RaBr4 (P-1)

RaBr4 was derived from RaI4 (P-1; itself a constructed crystal) by replacing I by Br.

The geometry is from r2SCAN (VASP, 450 eV cutoff) under symmetry constraints. Single-point runs followed with the hybrid HSE06 (VASP) and MS2 (VASP). Values from PBEsol (VASP) follow a separate relaxation.

Computing times, on virtual CPUs of a shared Intel Xeon server
Method | k-points | One run
r2SCAN (VASP) | 5×3×3 | 4.2 min on 4 CPUs
PBEsol (VASP) | 5×3×3 | 5.2 min on 1 CPU
SCAN+rVV10 (VASP) | 5×3×3 | 9.4 min on 2 CPUs
MS2 (VASP) | 5×3×3 | 8.1 min on 2 CPUs
r2SCANh (VASP) | 3×2×2 | 2 min on 16 CPUs
HSE06 (VASP) | 3×2×2 | 2.5 min on 16 CPUs
One run is the wall time to compute the 10-atom cell from scratch, at fixed geometry with those k-points, plus any analysis of its bands, orbitals and charges, which differs between methods. Semilocal runs correct the energies, forces and stresses of HSE06 (VASP) for a coarse k-mesh, and a single run's time leaves them out.

Spin-orbit coupling is left out of the properties listed below, though the crystal holds Ra. The formation energy's elemental references include the Br2 molecule. The HSE06 k-mesh is coarse, which can put its gap about 0.05 eV off.

The crystal is triclinic (P-1). Its primitive cell in POSCAR format:
RaBr4
1.0
5.4286 0.1352 0.1166
-0.2362 8.5384 0.2434
-0.6471 -3.1981 7.6452
Br Ra
8 2
Direct
0.0758 0.7816 0.0191
0.9242 0.2184 0.9809
0.2512 0.5941 0.3711
0.7488 0.4059 0.6289
0.2839 0.0442 0.7041
0.7161 0.9558 0.2959
0.3882 0.6175 0.8466
0.6118 0.3825 0.1534
0.2268 0.2072 0.386
0.7732 0.7928 0.614

Property | Method and value
Band gap (eV) | r2SCAN gives 2.17, HSE06 gives 3.03, PBEsol gives 1.82, MS2 gives 2.42
Formation energy (eV/atom) | r2SCAN gives −1.632, PBEsol gives −1.487
Volume per atom (Å³) | r2SCAN gives 35.95, PBEsol gives 33.96
Harmonic-mean electron mass (m_e) | r2SCAN gives 0.853, PBEsol gives 0.573
Harmonic-mean hole mass (m_e) | r2SCAN gives 1.67, PBEsol gives 1.47

In r2SCAN the gap is indirect; the valence edge is mainly Br p; the conduction edge is mainly Br p. The machine-learned potential PET-MAD-S 1.6 has no result, as it relaxes the crystal to another structure.